Relaxed structures: R-3m Pt3Te4(0001) on Fm-3m Rb2PbCl6(111)

3 cells of Pt3Te4(0001) on 1 of Rb2PbCl6(111), with [1-100] along [10-1]; the film is strained by +3.6% and +3.6% in the plane and −4.5% along its normal. The learned potential PET-MAD placed the film on the substrate, for up to three pairs of terminations. DFT then relaxed up to 6 Å on each side of the interface, with the rest of the substrate held and the rest of the film rigid, and the same atoms of each slab alone.

The interface (24 Cl, 4 Pb, 9 Pt, 8 Rb and 12 Te atoms), relaxed in r2SCAN+rVV10:
57
Lattice="7.1708 0 0 -3.5854 6.2101 0 0 0 46.08" pbc="T T F"
Cl 1.812 1.059 6.749
Cl 3.582 4.119 6.745
Cl 5.348 1.053 6.759
Rb 0.001 4.142 7.018
Pb 0.003 0.004 8.164
Cl -0.001 2.054 9.685
Rb 3.586 2.073 9.728
Cl -1.809 5.188 9.682
Cl 1.814 5.186 9.683
Rb 0 0 12.635
Cl 3.585 0.002 12.636
Cl 1.794 3.104 12.636
Cl 5.377 3.104 12.636
Pb 3.585 2.07 14.099
Cl 1.794 1.036 15.562
Cl 5.377 1.036 15.562
Rb 0 4.14 15.563
Cl 3.585 4.138 15.562
Cl 0 2.071 18.491
Rb 3.585 2.07 18.49
Cl -1.791 5.174 18.491
Cl 1.791 5.174 18.491
Pb 0 4.14 19.954
Rb 0 0 21.418
Cl -1.791 3.106 21.416
Cl 1.791 3.106 21.416
Cl 0 6.208 21.416
Rb 0.007 4.144 24.288
Cl 5.332 0.909 24.364
Cl 1.709 1.158 24.367
Cl 3.735 4.173 24.366
Pb 0.006 0.011 25.928
Rb 3.592 2.082 26.8
Cl -0.197 2.131 27.416
Cl 1.855 4.983 27.412
Cl -1.642 5.341 27.42
Te 0.007 4.145 30.34
Te 0.006 0.004 30.371
Te 3.591 2.074 30.394
Pt 1.188 2.074 31.489
Pt -2.376 4.15 31.491
Pt 1.205 6.201 31.489
Pt 2.39 0.003 32.896
Pt -1.19 2.061 32.898
Pt 2.399 4.141 32.895
Te 0.004 4.137 34.03
Te -3.581 6.205 34.04
Te 3.591 2.069 34.065
Te 1.196 2.065 36.638
Te 4.782 4.135 36.638
Te 1.196 6.205 36.638
Pt 5.975 2.062 37.951
Pt 2.39 4.133 37.951
Pt -1.196 6.203 37.951
Te 3.586 2.063 39.276
Te 0 4.133 39.276
Te 3.586 6.203 39.276

The strained slab of R-3m Pt3Te4(0001) alone (9 Pt and 12 Te atoms), relaxed in r2SCAN+rVV10:
21
Lattice="7.1708 0 0 -3.5854 6.2101 0 0 0 22.4" pbc="T T F"
Te 3.591 2.069 6.744
Te 0.006 4.139 6.744
Te -3.579 6.209 6.744
Pt 1.202 2.069 7.873
Pt -2.384 4.139 7.872
Pt 1.201 6.209 7.873
Pt -1.188 2.07 9.28
Pt 2.397 4.139 9.28
Pt -1.188 6.209 9.28
Te 0.007 0 10.437
Te 3.592 2.07 10.437
Te 0.007 4.14 10.437
Te 4.785 0 13.039
Te 1.2 2.07 13.039
Te -2.385 4.14 13.039
Pt -1.192 2.068 14.352
Pt 2.394 4.138 14.352
Pt -1.192 6.208 14.352
Te 3.59 2.068 15.677
Te 0.004 4.138 15.677
Te -3.581 6.209 15.677

The interface (24 Cl, 4 Pb, 9 Pt, 8 Rb and 12 Te atoms), relaxed in r2SCAN+rVV10:
57
Lattice="7.1708 0 0 -3.5854 6.2101 0 0 0 46.08" pbc="T T F"
Cl 1.812 1.059 6.774
Cl 5.348 1.053 6.785
Cl 3.582 4.119 6.771
Rb 0.001 4.142 7.043
Pb 0.003 0.004 8.189
Cl -0.001 2.054 9.71
Cl -1.809 5.188 9.707
Cl 1.814 5.186 9.708
Rb 3.586 2.073 9.754
Rb 0 0 12.66
Cl 3.585 0.002 12.662
Cl 1.794 3.104 12.662
Cl 5.377 3.104 12.662
Pb 3.585 2.07 14.124
Cl 1.794 1.036 15.587
Cl 5.377 1.036 15.587
Rb 0 4.14 15.588
Cl 3.585 4.138 15.587
Cl 0 2.071 18.516
Rb 3.585 2.07 18.515
Cl -1.791 5.174 18.516
Cl 1.791 5.174 18.516
Pb 0 4.14 19.979
Rb 0 0 21.443
Cl -1.791 3.106 21.442
Cl 1.791 3.106 21.442
Cl 0 6.208 21.442
Rb 0.02 4.151 24.289
Cl 5.34 0.919 24.375
Cl 1.711 1.151 24.397
Cl 3.737 4.168 24.374
Pb 3.584 6.208 25.934
Rb 3.596 2.073 26.818
Cl -0.205 2.088 27.444
Cl 1.823 4.973 27.375
Cl -1.673 5.306 27.428
Te 3.555 1.945 30.419
Te -0.03 4.021 30.379
Te 3.552 6.089 30.397
Pt 1.157 1.943 31.705
Pt 4.75 4.018 31.704
Pt 1.166 6.08 31.709
Te 5.959 1.951 33.015
Te 2.357 4.029 33.013
Te -1.231 6.08 33.014
Te 3.556 1.945 35.606
Te -0.03 4.015 35.606
Te 3.556 6.085 35.606
Pt 1.163 1.941 36.751
Pt 4.749 4.011 36.751
Pt 1.163 6.082 36.751
Pt 5.946 1.943 38.168
Pt 2.361 4.013 38.168
Pt -1.225 6.083 38.168
Te 3.556 1.941 39.278
Te -0.029 4.011 39.278
Te 3.556 6.082 39.278

The strained slab of R-3m Pt3Te4(0001) alone (9 Pt and 12 Te atoms), relaxed in r2SCAN+rVV10:
21
Lattice="7.1708 0 0 -3.5854 6.2101 0 0 0 22.4" pbc="T T F"
Te 3.562 1.94 6.728
Te -0.023 4.009 6.728
Te 3.563 6.079 6.729
Pt 1.172 1.94 8.052
Pt 4.758 4.009 8.051
Pt 1.172 6.08 8.051
Te 5.953 1.94 9.367
Te 2.368 4.011 9.367
Te -1.218 6.08 9.367
Te 3.563 1.944 12
Te -0.023 4.014 12
Te 3.563 6.084 12
Pt 1.17 1.941 13.145
Pt 4.756 4.011 13.145
Pt 1.17 6.081 13.145
Pt 5.953 1.942 14.562
Pt 2.367 4.012 14.562
Pt -1.218 6.082 14.562
Te 3.563 1.941 15.672
Te -0.022 4.011 15.672
Te 3.563 6.081 15.672
